Relaxed surfaces of Mn2PdSi (Fm-3m)

Miller indices refer to the conventional cell with roughly a = 6.0 Å. A slab's termination, or an adsorbate's site, needn't be the most stable one. Unless it was free, the lattice is the bulk crystal's, which may come from another functional.

A (211) slab (36 Mn, 18 Pd and 18 Si atoms), relaxed in r2SCAN with the first 24 atoms held:
72
Lattice="4.3208 0 0 0 21.0859 0 0 0 24.2584" pbc="T T F"
Si 2.16 0 10.882
Mn 2.16 2.639 10.882
Pd 2.16 5.271 10.882
Mn 2.16 7.904 10.882
Si 2.16 10.543 10.882
Mn 2.16 13.182 10.882
Pd 2.16 15.814 10.882
Mn 2.16 18.447 10.882
Pd 0 1.757 12.129
Mn 0 4.389 12.129
Si 0 7.029 12.129
Mn 0 9.668 12.129
Pd 0 12.3 12.129
Mn 0 14.932 12.129
Si 0 17.572 12.129
Mn 0 20.211 12.129
Mn 2.16 0.875 13.377
Si 2.16 3.514 13.377
Mn 2.16 6.154 13.377
Pd 2.16 8.786 13.377
Mn 2.16 11.418 13.377
Si 2.16 14.057 13.377
Mn 2.16 16.697 13.377
Pd 2.16 19.329 13.377
Mn 0 2.255 7.137
Mn 0 12.798 7.137
Mn 0 7.604 7.202
Mn 0 18.147 7.202
Si 0 10.145 7.422
Si 0 20.688 7.422
Pd 0 4.936 7.563
Pd 0 15.479 7.563
Pd 2.16 0.907 7.941
Pd 2.16 11.45 7.941
Si 2.16 6.264 8.059
Si 2.16 16.807 8.059
Mn 2.16 8.831 8.173
Mn 2.16 19.374 8.173
Mn 2.16 3.685 8.355
Mn 2.16 14.228 8.355
Mn 0 1.034 9.602
Mn 0 11.577 9.602
Mn 0 6.298 9.74
Pd 0 8.984 9.669
Mn 0 16.841 9.74
Pd 0 19.527 9.669
Si 0 3.582 9.755
Si 0 14.125 9.755
Mn 0 7.76 14.518
Si 0 10.475 14.503
Mn 0 18.303 14.518
Si 0 21.018 14.503
Pd 0 5.074 14.59
Pd 0 15.616 14.59
Mn 0 2.48 14.656
Mn 0 13.023 14.656
Mn 2.16 10.372 15.903
Mn 2.16 20.915 15.903
Mn 2.16 5.227 16.086
Mn 2.16 15.77 16.086
Si 2.16 7.793 16.199
Si 2.16 18.336 16.199
Pd 2.16 2.607 16.318
Pd 2.16 13.15 16.318
Pd 0 9.121 16.695
Pd 0 19.664 16.695
Si 0 3.912 16.836
Si 0 14.455 16.836
Mn 0 1.26 17.122
Mn 0 6.454 17.056
Mn 0 11.803 17.122
Mn 0 16.996 17.056

A (111) slab (16 Mn, 8 Pd and 8 Si atoms), relaxed in r2SCAN with the first 14 atoms held:
32
Lattice="4.3208 0 0 0 7.4838 0 0 0 28.3373" pbc="T T F"
Mn 2.16 1.247 11.536
Mn 0 4.989 11.536
Si 0 2.495 12.411
Si 2.16 6.237 12.411
Mn 0 0 13.286
Mn 2.16 3.742 13.286
Pd 2.16 1.247 14.169
Pd 0 4.989 14.169
Mn 0 2.495 15.051
Mn 2.16 6.237 15.051
Si 0 0 15.926
Si 2.16 3.742 15.926
Mn 2.16 1.247 16.801
Mn 0 4.989 16.801
Mn 2.16 6.149 7.39
Mn 0 2.303 7.453
Si 2.16 3.629 8.023
Pd 2.16 1.116 8.467
Si 0 7.268 8.598
Mn 0 4.781 8.859
Mn 2.16 6.351 9.977
Pd 0 1.869 10.096
Pd 2.16 3.729 10.462
Pd 0 2.507 17.874
Pd 2.16 4.367 18.242
Mn 0 7.37 18.361
Mn 2.16 1.456 19.478
Si 2.16 6.452 19.738
Pd 0 5.12 19.87
Si 0 2.607 20.314
Mn 0 0.087 20.947
Mn 2.16 3.933 20.884

A (331) slab (32 Mn, 16 Pd and 16 Si atoms, net moment 0.6 μB), relaxed in r2SCAN with the first 22 atoms held:
64
Lattice="8.6416 0 0 2.1604 9.3966 0 0 0 25.4758" pbc="T T F"
Pd 2.16 5.454 10.991
Pd 6.481 5.454 10.991
Mn 4.321 3.966 11.338
Mn 8.642 3.966 11.338
Si 2.16 2.484 11.691
Si 6.481 2.484 11.691
Mn 4.321 1.001 12.043
Mn 8.642 1.001 12.043
Pd 4.321 8.91 12.39
Pd 8.642 8.91 12.39
Mn 2.16 7.422 12.738
Mn 6.481 7.422 12.738
Si 4.321 5.94 13.09
Si 8.642 5.94 13.09
Mn 2.16 4.458 13.442
Mn 6.481 4.458 13.442
Pd 4.321 2.97 13.79
Pd 8.642 2.97 13.79
Mn 2.16 1.482 14.137
Mn 6.481 1.482 14.137
Si 0 0 14.49
Si 4.321 0 14.49
Si 6.567 1.447 7.546
Mn 8.685 2.941 7.479
Mn 0.024 0.086 7.627
Si 2.224 1.511 7.567
Mn 6.637 9.376 7.604
Pd 4.501 2.742 7.752
Pd 8.76 7.931 8.338
Mn 2.494 6.62 8.519
Mn 6.386 6.609 8.522
Si 8.745 5.279 8.753
Pd 4.415 8.676 8.774
Si 4.468 4.938 8.947
Mn 2.215 3.767 8.968
Mn 6.679 3.483 9.206
Pd 0.738 1.683 9.719
Mn 3.561 1.56 9.778
Mn 6.57 0.638 9.951
Si 2.271 8.53 10.268
Si 6.519 8.53 10.281
Mn 4.334 6.906 10.689
Mn 8.657 6.975 10.695
Mn 4.425 7.934 14.838
Mn 8.506 7.903 14.763
Pd 2.108 6.762 15.241
Pd 6.457 6.261 15.279
Mn 4.13 4.991 15.404
Mn 8.873 4.968 15.571
Si 6.648 3.645 15.817
Mn 8.889 1.973 16.21
Mn 4.827 1.924 16.306
Si 2.557 3.222 16.448
Pd 2.596 0.663 16.505
Pd 6.945 0.279 16.621
Mn 6.78 8.413 17.009
Si 9.131 7.236 17.245
Mn 2.789 8.491 17.188
Si 4.833 6.789 17.27
Mn 2.534 5.649 17.626
Pd 4.873 4.232 17.673
Mn 7.183 5.58 17.794
Pd 9.239 3.893 17.876
Mn 6.934 2.581 18.125

A (311) slab (24 Mn, 12 Pd and 12 Si atoms), relaxed in r2SCAN with the first 18 atoms held:
48
Lattice="7.4582 0 0 -2.5032 8.2711 0 0 0 25.333" pbc="T T F"
Pd 1.239 2.632 10.824
Pd -0.013 6.768 10.824
Mn 6.216 1.881 11.284
Mn 4.965 6.017 11.284
Si 3.729 1.129 11.745
Si 2.478 5.264 11.745
Mn 1.242 0.376 12.207
Mn -0.01 4.511 12.207
Pd 4.968 3.761 12.667
Pd 3.716 7.896 12.667
Mn 2.487 3.01 13.126
Mn 1.236 7.145 13.126
Si 0 2.257 13.588
Si -1.252 6.393 13.588
Mn 4.971 1.504 14.049
Mn 3.719 5.64 14.049
Pd 2.49 0.754 14.509
Pd 1.239 4.889 14.509
Pd 3.792 0.773 7.43
Pd 0.651 1.142 7.888
Mn 3.519 7.317 7.88
Mn 4.502 4.47 7.976
Mn 0.154 4.082 8.051
Si 2.456 2.814 8.193
Si 0.954 6.839 8.273
Mn 5.737 1.924 8.603
Mn -1.439 6.575 8.598
Pd 2.302 5.118 9.286
Mn 2.533 0.723 9.61
Si 7.352 0.129 9.959
Si 6.146 4.16 10.037
Mn 3.82 3.207 10.344
Mn 2.457 7.627 10.363
Mn 6.114 4.314 14.99
Mn 4.976 8.166 14.97
Si 3.788 3.36 15.296
Si 2.583 7.391 15.374
Mn -0.055 6.798 15.723
Pd 0.174 2.403 16.048
Mn 3.917 0.947 16.735
Mn 4.194 5.596 16.73
Si 1.523 0.682 17.059
Si 0.021 4.707 17.14
Mn 2.323 3.437 17.284
Mn 5.431 3.051 17.358
Pd 1.824 6.381 17.446
Mn 6.416 0.203 17.453
Pd -1.317 6.746 17.9
